Relaxed crystal structures

Mg4CdS5 (I4/m), relaxed in r2SCAN:
{"group": "I4/m", "cell": {"a": 8.324, "c": 5.258}, "sites": [["Cd", "2a", 0, 0, 0], ["Mg", "8h", 0.1991, 0.3969, 0], ["S", "2b", 0, 0, 0.5], ["S", "8h", 0.3075, 0.1047, 0]]}

MgS (P63/mmc), relaxed in r2SCAN:
{"group": "P6_3/mmc", "cell": {"a": 4.295, "c": 5.288}, "sites": [["Mg", "2c", "1/3", "2/3", 0.25], ["S", "2d", "1/3", "2/3", 0.75]]}

MgS (P63/mmc), relaxed in r2SCAN:
{"group": "P6_3/mmc", "cell": {"a": 3.663, "c": 12.152}, "sites": [["Mg", "4f", "1/3", "2/3", 0.1233], ["S", "2a", 0, 0, 0], ["S", "2d", "1/3", "2/3", 0.75]]}

MgS (P63/mmc), relaxed in r2SCAN:
{"group": "P6_3/mmc", "cell": {"a": 3.641, "c": 12.525}, "sites": [["S", "4f", "1/3", "2/3", 0.1208], ["Mg", "2a", 0, 0, 0], ["Mg", "2d", "1/3", "2/3", 0.75]]}

MgCdS2 (I-42d), relaxed in r2SCAN:
{"group": "I-42d", "cell": {"a": 5.763, "c": 11.539}, "sites": [["Cd", "4a", 0, 0, 0], ["Mg", "4b", 0, 0, 0.5], ["S", "8d", 0.265, 0.25, 0.125]]}
